Relaxed structures from a DFT study of these cases:
- the step along [001] on the (110) surface of MoSi2; C11b structure, unreconstructed, one layer high, from the vicinal (310) surface with terraces 4.5 Å wide
- the (310) surface of MoSi2; C11b structure, unreconstructed, vicinal to (110)

They can include metastable forms, forms that only their symmetry keeps from distorting, and reference structures, such as a clean host or a free molecule. Many lattices were held, and may come from another functional.

A slab (16 Mo and 32 Si atoms), relaxed in PBEsol:
48
Lattice="7.8221 0 0 3.911 5.0454 0 0 0 27.1" pbc="T T F"
Si 4.526 0.113 6.025
Si 7.207 0.113 6.025
Mo 1.956 0.037 6.124
Si 3.25 2.006 7.041
Si 8.483 2.006 7.041
Mo 5.867 2.016 7.095
Si 4.559 4.048 7.956
Si 7.174 4.048 7.956
Mo 9.778 4.018 8.002
Si 4.571 1.014 8.999
Si 7.162 1.014 8.999
Mo 1.956 1.01 9.057
Si 3.253 3.028 10.012
Mo 5.867 3.04 10.031
Si 8.48 3.028 10.012
Si 4.572 5.045 11.033
Si 7.161 5.045 11.033
Mo 9.778 5.043 11.025
Mo 1.956 2.021 12.045
Si 4.574 2.021 12.031
Si 7.159 2.021 12.031
Si 3.248 4.034 13.045
Si 8.485 4.034 13.045
Mo 5.867 4.037 13.052
Mo 5.867 1.008 14.048
Si 3.248 1.011 14.055
Si 8.485 1.011 14.055
Si 4.574 3.025 15.069
Si 7.159 3.025 15.069
Mo 9.778 3.025 15.055
Mo 1.956 0.002 16.075
Si 4.572 0.001 16.067
Si 7.161 0.001 16.067
Si 3.253 2.018 17.088
Mo 5.867 2.006 17.069
Si 8.48 2.018 17.088
Mo 9.778 4.035 18.043
Si 4.571 4.031 18.101
Si 7.162 4.031 18.101
Mo 1.956 1.027 19.098
Si 4.559 0.998 19.144
Si 7.174 0.998 19.144
Mo 5.867 3.029 20.005
Si 3.25 3.039 20.059
Si 8.483 3.039 20.059
Mo 9.778 5.009 20.976
Si 4.526 4.932 21.075
Si 7.207 4.932 21.075

A slab (4 Mo and 8 Si atoms), relaxed in PBEsol:
12
Lattice="4.5128 0 0 2.2564 3.911 0 0 0 18.8" pbc="T T F"
Si 2.256 1.274 6.022
Si 4.513 2.637 6.022
Mo 0 0 6.107
Mo 2.256 0 8.288
Si 4.513 1.291 8.255
Si 2.256 2.62 8.255
Mo 0 0 10.512
Si 2.256 1.291 10.545
Si 4.513 2.62 10.545
Mo 2.256 0 12.693
Si 4.513 1.274 12.778
Si 2.256 2.637 12.778

A slab (5 Mo and 10 Si atoms), relaxed in PBEsol:
15
Lattice="4.5128 0 0 2.2564 3.911 0 0 0 21" pbc="T T F"
Si 2.256 1.275 5.996
Si 4.513 2.636 5.996
Mo 0 0 6.078
Si 4.513 1.286 8.228
Si 2.256 2.625 8.228
Mo 2.256 0 8.266
Mo 0 0 10.5
Si 2.256 1.301 10.5
Si 4.513 2.61 10.5
Mo 2.256 0 12.734
Si 4.513 1.286 12.772
Si 2.256 2.625 12.772
Mo 0 0 14.922
Si 2.256 1.275 15.004
Si 4.513 2.636 15.004

A slab (6 Mo and 12 Si atoms), relaxed in PBEsol:
18
Lattice="4.5128 0 0 2.2564 3.911 0 0 0 23.3" pbc="T T F"
Si 2.256 1.274 6.018
Si 4.513 2.637 6.018
Mo 0 0 6.098
Si 4.513 1.285 8.247
Si 2.256 2.626 8.247
Mo 2.256 0 8.289
Mo 0 0 10.526
Si 2.256 1.297 10.522
Si 4.513 2.614 10.522
Mo 2.256 0 12.774
Si 4.513 1.297 12.778
Si 2.256 2.614 12.778
Mo 0 0 15.011
Si 2.256 1.285 15.053
Si 4.513 2.626 15.053
Mo 2.256 0 17.202
Si 4.513 1.274 17.282
Si 2.256 2.637 17.282

A slab (7 Mo and 14 Si atoms), relaxed in PBEsol:
21
Lattice="4.5128 0 0 2.2564 3.911 0 0 0 25.5" pbc="T T F"
Si 2.256 1.274 5.989
Si 4.513 2.638 5.989
Mo 0 0 6.071
Si 4.513 1.285 8.219
Si 2.256 2.626 8.219
Mo 2.256 0 8.261
Mo 0 0 10.499
Si 2.256 1.296 10.492
Si 4.513 2.615 10.492
Mo 2.256 0 12.75
Si 4.513 1.293 12.75
Si 2.256 2.618 12.75
Mo 0 0 15.001
Si 2.256 1.296 15.008
Si 4.513 2.615 15.008
Mo 2.256 0 17.239
Si 4.513 1.285 17.281
Si 2.256 2.626 17.281
Mo 0 0 19.429
Si 2.256 1.274 19.511
Si 4.513 2.638 19.511

A slab (8 Mo and 16 Si atoms), relaxed in PBEsol:
24
Lattice="4.5128 0 0 2.2564 3.911 0 0 0 27.8" pbc="T T F"
Si 2.256 1.273 6.011
Si 4.513 2.638 6.011
Mo 0 0 6.095
Si 4.513 1.286 8.241
Si 2.256 2.625 8.241
Mo 2.256 0 8.285
Mo 0 0 10.522
Si 2.256 1.296 10.514
Si 4.513 2.615 10.514
Mo 2.256 0 12.775
Si 4.513 1.293 12.77
Si 2.256 2.618 12.77
Mo 0 0 15.025
Si 2.256 1.293 15.03
Si 4.513 2.618 15.03
Mo 2.256 0 17.278
Si 4.513 1.296 17.286
Si 2.256 2.615 17.286
Mo 0 0 19.515
Si 2.256 1.286 19.559
Si 4.513 2.625 19.559
Mo 2.256 0 21.705
Si 4.513 1.273 21.789
Si 2.256 2.638 21.789

A slab (9 Mo and 18 Si atoms), relaxed in PBEsol:
27
Lattice="4.5128 0 0 2.2564 3.911 0 0 0 30.1" pbc="T T F"
Si 2.256 1.273 6.032
Si 4.513 2.638 6.032
Mo 0 0 6.118
Mo 2.256 0 8.307
Si 4.513 1.286 8.262
Si 2.256 2.625 8.262
Mo 0 0 10.545
Si 2.256 1.296 10.535
Si 4.513 2.615 10.535
Mo 2.256 0 12.797
Si 4.513 1.292 12.791
Si 2.256 2.619 12.791
Mo 0 0 15.05
Si 2.256 1.292 15.05
Si 4.513 2.619 15.05
Mo 2.256 0 17.303
Si 4.513 1.292 17.309
Si 2.256 2.619 17.309
Mo 0 0 19.555
Si 2.256 1.296 19.565
Si 4.513 2.615 19.565
Mo 2.256 0 21.793
Si 4.513 1.286 21.838
Si 2.256 2.625 21.838
Mo 0 0 23.982
Si 2.256 1.273 24.068
Si 4.513 2.638 24.068

A slab (10 Mo and 20 Si atoms), relaxed in PBEsol:
30
Lattice="4.5128 0 0 2.2564 3.911 0 0 0 32.3" pbc="T T F"
Si 2.256 1.273 6.003
Si 4.513 2.638 6.003
Mo 0 0 6.09
Si 4.513 1.286 8.233
Si 2.256 2.625 8.233
Mo 2.256 0 8.279
Mo 0 0 10.516
Si 2.256 1.296 10.506
Si 4.513 2.616 10.506
Mo 2.256 0 12.769
Si 4.513 1.292 12.762
Si 2.256 2.619 12.762
Mo 0 0 15.022
Si 2.256 1.291 15.021
Si 4.513 2.62 15.021
Mo 2.256 0 17.278
Si 4.513 1.291 17.279
Si 2.256 2.62 17.279
Mo 0 0 19.531
Si 2.256 1.292 19.538
Si 4.513 2.619 19.538
Mo 2.256 0 21.784
Si 4.513 1.296 21.794
Si 2.256 2.616 21.794
Mo 0 0 24.021
Si 2.256 1.286 24.067
Si 4.513 2.625 24.067
Mo 2.256 0 26.21
Si 4.513 1.273 26.297
Si 2.256 2.638 26.297

A slab (11 Mo and 22 Si atoms), relaxed in PBEsol:
33
Lattice="4.5128 0 0 2.2564 3.911 0 0 0 34.6" pbc="T T F"
Si 2.256 1.273 6.025
Si 4.513 2.638 6.025
Mo 0 0 6.113
Mo 2.256 0 8.302
Si 4.513 1.286 8.256
Si 2.256 2.625 8.256
Mo 0 0 10.54
Si 2.256 1.296 10.529
Si 4.513 2.616 10.529
Mo 2.256 0 12.792
Si 4.513 1.292 12.785
Si 2.256 2.619 12.785
Mo 0 0 15.045
Si 2.256 1.291 15.043
Si 4.513 2.62 15.043
Mo 2.256 0 17.3
Si 4.513 1.29 17.3
Si 2.256 2.621 17.3
Mo 0 0 19.555
Si 2.256 1.291 19.557
Si 4.513 2.62 19.557
Mo 2.256 0 21.808
Si 4.513 1.292 21.815
Si 2.256 2.619 21.815
Mo 0 0 24.06
Si 2.256 1.296 24.071
Si 4.513 2.616 24.071
Mo 2.256 0 26.298
Si 4.513 1.286 26.344
Si 2.256 2.625 26.344
Mo 0 0 28.487
Si 2.256 1.273 28.575
Si 4.513 2.638 28.575

A slab (12 Mo and 24 Si atoms), relaxed in PBEsol:
36
Lattice="4.5128 0 0 2.2564 3.911 0 0 0 36.8" pbc="T T F"
Si 2.256 1.273 5.996
Si 4.513 2.638 5.996
Mo 0 0 6.085
Si 4.513 1.286 8.227
Si 2.256 2.625 8.227
Mo 2.256 0 8.274
Mo 0 0 10.512
Si 2.256 1.295 10.5
Si 4.513 2.616 10.5
Mo 2.256 0 12.764
Si 4.513 1.292 12.756
Si 2.256 2.619 12.756
Mo 0 0 15.017
Si 2.256 1.291 15.014
Si 4.513 2.62 15.014
Mo 2.256 0 17.272
Si 4.513 1.29 17.271
Si 2.256 2.621 17.271
Mo 0 0 19.528
Si 2.256 1.29 19.529
Si 4.513 2.621 19.529
Mo 2.256 0 21.783
Si 4.513 1.291 21.786
Si 2.256 2.62 21.786
Mo 0 0 24.036
Si 2.256 1.292 24.044
Si 4.513 2.619 24.044
Mo 2.256 0 26.288
Si 4.513 1.295 26.3
Si 2.256 2.616 26.3
Mo 0 0 28.526
Si 2.256 1.286 28.573
Si 4.513 2.625 28.573
Mo 2.256 0 30.715
Si 4.513 1.273 30.804
Si 2.256 2.638 30.804

A slab (12 Mo and 24 Si atoms), relaxed in PBEsol:
36
Lattice="7.8221 0 0 3.911 5.0454 0 0 0 23.1" pbc="T T F"
Si 4.527 4.147 6.045
Si 7.206 4.147 6.045
Mo 9.778 4.07 6.139
Mo 1.956 1.005 7.111
Si 4.572 0.994 7.062
Si 7.161 0.994 7.062
Si 3.262 3.037 7.974
Mo 5.867 3.007 8.014
Si 8.471 3.037 7.974
Si 0.66 0.002 9.019
Si 3.251 0.002 9.019
Mo 5.867 0.001 9.077
Mo 1.956 2.031 10.043
Si 4.568 2.019 10.033
Si 7.165 2.019 10.033
Mo 5.867 4.032 11.03
Si 3.251 4.033 11.056
Si 8.482 4.033 11.056
Si 3.251 1.012 12.044
Si 8.482 1.012 12.044
Mo 5.867 1.014 12.07
Si 4.568 3.026 13.067
Si 7.165 3.026 13.067
Mo 9.778 3.014 13.057
Mo 5.867 5.044 14.023
Si 8.482 5.043 14.081
Si 11.073 5.043 14.081
Si 3.262 2.009 15.126
Mo 5.867 2.039 15.086
Si 8.471 2.009 15.126
Mo 9.778 4.041 15.989
Si 4.572 4.052 16.038
Si 7.161 4.052 16.038
Mo 1.956 0.975 16.961
Si 4.527 0.898 17.055
Si 7.206 0.898 17.055
